Relaxed structures: NbSiP

Shear strain was applied to NbSiP between [001] and [110]. The strain is the decrease of the right angle between them, in hundredths of a radian. Only the atoms relaxed in the strained cells.

NbSiP (P4/nmm), relaxed in AM05 (VASP):
{"group": "P4/nmm", "origin": 2, "cell": {"a": 3.393, "c": 7.722}, "sites": [["Nb", "2c", 0.25, 0.25, 0.7361], ["P", "2c", 0.25, 0.25, 0.3945], ["Si", "2a", 0.25, 0.75, 0]]}

NbSiP (P4/nmm), relaxed in OFR2 (VASP):
{"group": "P4/nmm", "origin": 2, "cell": {"a": 3.419, "c": 7.723}, "sites": [["Nb", "2c", 0.25, 0.25, 0.7362], ["P", "2c", 0.25, 0.25, 0.391], ["Si", "2a", 0.25, 0.75, 0]]}

NbSiP (P4/nmm), relaxed in TPSS (VASP):
{"group": "P4/nmm", "origin": 2, "cell": {"a": 3.418, "c": 7.765}, "sites": [["Nb", "2c", 0.25, 0.25, 0.7369], ["P", "2c", 0.25, 0.25, 0.3911], ["Si", "2a", 0.25, 0.75, 0]]}

NbSiP (P4/nmm), relaxed in vdW-DF-C09 (SIESTA):
{"group": "P4/nmm", "origin": 2, "cell": {"a": 3.422, "c": 7.738}, "sites": [["Nb", "2c", 0.25, 0.25, 0.7358], ["P", "2c", 0.25, 0.25, 0.392], ["Si", "2a", 0.25, 0.75, 0]]}

NbSiP (P4/nmm), +1.5% shear strain between [001] and [110], relaxed in r2SCAN (our DFT code):
{"group": "C2/m", "cell": {"a": 4.849, "b": 4.849, "c": 7.755, "beta": 90.86}, "sites": [["Nb", "4i", 0.2449, 0.5, 0.7359], ["P", "4i", 0.2413, 0, 0.6085], ["Si", "4g", 0, 0.2496, 0]]}

NbSiP (P4/nmm), +1.5% shear strain between [001] and [110], relaxed in PBEsol (our DFT code):
{"group": "C2/m", "cell": {"a": 4.805, "b": 4.805, "c": 7.717, "beta": 90.86}, "sites": [["Nb", "4i", 0.2451, 0.5, 0.7358], ["P", "4i", 0.2416, 0, 0.6065], ["Si", "4g", 0, 0.2496, 0]]}

NbSiP (P4/nmm), +1.5% shear strain between [001] and [110], relaxed in AM05 (VASP):
{"group": "C2/m", "cell": {"a": 4.799, "b": 4.798, "c": 7.723, "beta": 90.86}, "sites": [["Nb", "4i", 0.2449, 0.5, 0.736], ["P", "4i", 0.2412, 0, 0.6054], ["Si", "4g", 0, 0.2496, 0]]}

NbSiP (P4/nmm), +1.5% shear strain between [001] and [110], relaxed in OFR2 (VASP):
{"group": "C2/m", "cell": {"a": 4.836, "b": 4.836, "c": 7.723, "beta": 90.86}, "sites": [["Nb", "4i", 0.2455, 0.5, 0.7361], ["P", "4i", 0.2424, 0, 0.6089], ["Si", "4g", 0, 0.2497, 0]]}

NbSiP (P4/nmm), +1.5% shear strain between [001] and [110], relaxed in TPSS (VASP):
{"group": "C2/m", "cell": {"a": 4.834, "b": 4.834, "c": 7.766, "beta": 90.86}, "sites": [["Nb", "4i", 0.2453, 0.5, 0.7368], ["P", "4i", 0.2421, 0, 0.6087], ["Si", "4g", 0, 0.2497, 0]]}

NbSiP (P4/nmm), +1.5% shear strain between [001] and [110], relaxed in HSE06 (our DFT code):
{"group": "C2/m", "cell": {"a": 4.821, "b": 4.821, "c": 7.71, "beta": 90.86}, "sites": [["Nb", "4i", 0.2448, 0.5, 0.7353], ["P", "4i", 0.2415, 0, 0.6061], ["Si", "4g", 0, 0.2496, 0]]}

NbSiP (P4/nmm), +3% shear strain between [001] and [110], relaxed in r2SCAN (our DFT code):
{"group": "C2/m", "cell": {"a": 4.849, "b": 4.849, "c": 7.756, "beta": 91.72}, "sites": [["Nb", "4i", 0.2418, 0.5, 0.7358], ["P", "4i", 0.2356, 0, 0.6086], ["Si", "4g", 0, 0.2496, 0]]}

NbSiP (P4/nmm), +3% shear strain between [001] and [110], relaxed in PBEsol (our DFT code):
{"group": "C2/m", "cell": {"a": 4.805, "b": 4.805, "c": 7.717, "beta": 91.72}, "sites": [["Nb", "4i", 0.2421, 0.5, 0.7357], ["P", "4i", 0.2361, 0, 0.6066], ["Si", "4g", 0, 0.2497, 0]]}

NbSiP (P4/nmm), +3% shear strain between [001] and [110], relaxed in AM05 (VASP):
{"group": "C2/m", "cell": {"a": 4.799, "b": 4.798, "c": 7.723, "beta": 91.72}, "sites": [["Nb", "4i", 0.242, 0.5, 0.7359], ["P", "4i", 0.2359, 0, 0.6055], ["Si", "4g", 0, 0.2497, 0]]}

NbSiP (P4/nmm), +3% shear strain between [001] and [110], relaxed in OFR2 (VASP):
{"group": "C2/m", "cell": {"a": 4.836, "b": 4.836, "c": 7.724, "beta": 91.72}, "sites": [["Nb", "4i", 0.2425, 0.5, 0.736], ["P", "4i", 0.2371, 0, 0.6089], ["Si", "4g", 0, 0.2497, 0]]}

NbSiP (P4/nmm), +3% shear strain between [001] and [110], relaxed in TPSS (VASP):
{"group": "C2/m", "cell": {"a": 4.834, "b": 4.834, "c": 7.766, "beta": 91.72}, "sites": [["Nb", "4i", 0.2423, 0.5, 0.7366], ["P", "4i", 0.2367, 0, 0.6086], ["Si", "4g", 0, 0.2497, 0]]}

NbSiP (P4/nmm), +3% shear strain between [001] and [110], relaxed in HSE06 (our DFT code):
{"group": "C2/m", "cell": {"a": 4.821, "b": 4.821, "c": 7.711, "beta": 91.72}, "sites": [["Nb", "4i", 0.2423, 0.5, 0.7353], ["P", "4i", 0.2364, 0, 0.6065], ["Si", "4g", 0, 0.2496, 0]]}

NbSiP (P4/nmm), +4.5% shear strain between [001] and [110], relaxed in r2SCAN (our DFT code):
{"group": "C2/m", "cell": {"a": 4.85, "b": 4.849, "c": 7.757, "beta": 92.58}, "sites": [["Nb", "4i", 0.2395, 0.5, 0.7356], ["P", "4i", 0.2312, 0, 0.6087], ["Si", "4g", 0, 0.2497, 0]]}

NbSiP (P4/nmm), +4.5% shear strain between [001] and [110], relaxed in PBEsol (our DFT code):
{"group": "C2/m", "cell": {"a": 4.806, "b": 4.805, "c": 7.718, "beta": 92.58}, "sites": [["Nb", "4i", 0.2399, 0.5, 0.7354], ["P", "4i", 0.2317, 0, 0.6068], ["Si", "4g", 0, 0.2499, 0]]}

NbSiP (P4/nmm), +4.5% shear strain between [001] and [110], relaxed in AM05 (VASP):
{"group": "C2/m", "cell": {"a": 4.8, "b": 4.798, "c": 7.724, "beta": 92.58}, "sites": [["Nb", "4i", 0.2398, 0.5, 0.7357], ["P", "4i", 0.2314, 0, 0.6057], ["Si", "4g", 0, 0.2499, 0]]}

NbSiP (P4/nmm), +4.5% shear strain between [001] and [110], relaxed in OFR2 (VASP):
{"group": "C2/m", "cell": {"a": 4.837, "b": 4.836, "c": 7.725, "beta": 92.58}, "sites": [["Nb", "4i", 0.2402, 0.5, 0.7358], ["P", "4i", 0.2329, 0, 0.609], ["Si", "4g", 0, 0.2499, 0]]}

NbSiP (P4/nmm), +4.5% shear strain between [001] and [110], relaxed in TPSS (VASP):
{"group": "C2/m", "cell": {"a": 4.835, "b": 4.834, "c": 7.767, "beta": 92.58}, "sites": [["Nb", "4i", 0.24, 0.5, 0.7364], ["P", "4i", 0.2322, 0, 0.6087], ["Si", "4g", 0, 0.2499, 0]]}

NbSiP (P4/nmm), +4.5% shear strain between [001] and [110], relaxed in HSE06 (our DFT code):
{"group": "C2/m", "cell": {"a": 4.822, "b": 4.821, "c": 7.712, "beta": 92.58}, "sites": [["Nb", "4i", 0.2404, 0.5, 0.7352], ["P", "4i", 0.2323, 0, 0.607], ["Si", "4g", 0, 0.2498, 0]]}

NbSiP (P4/nmm), +4.5% shear strain between [001] and [110], relaxed in vdW-DF-C09 (SIESTA):
{"group": "C2/m", "cell": {"a": 4.84, "b": 4.839, "c": 7.74, "beta": 92.58}, "sites": [["Nb", "4i", 0.2408, 0.5, 0.7353], ["P", "4i", 0.2336, 0, 0.6081], ["Si", "4g", 0, 0.2501, 0]]}
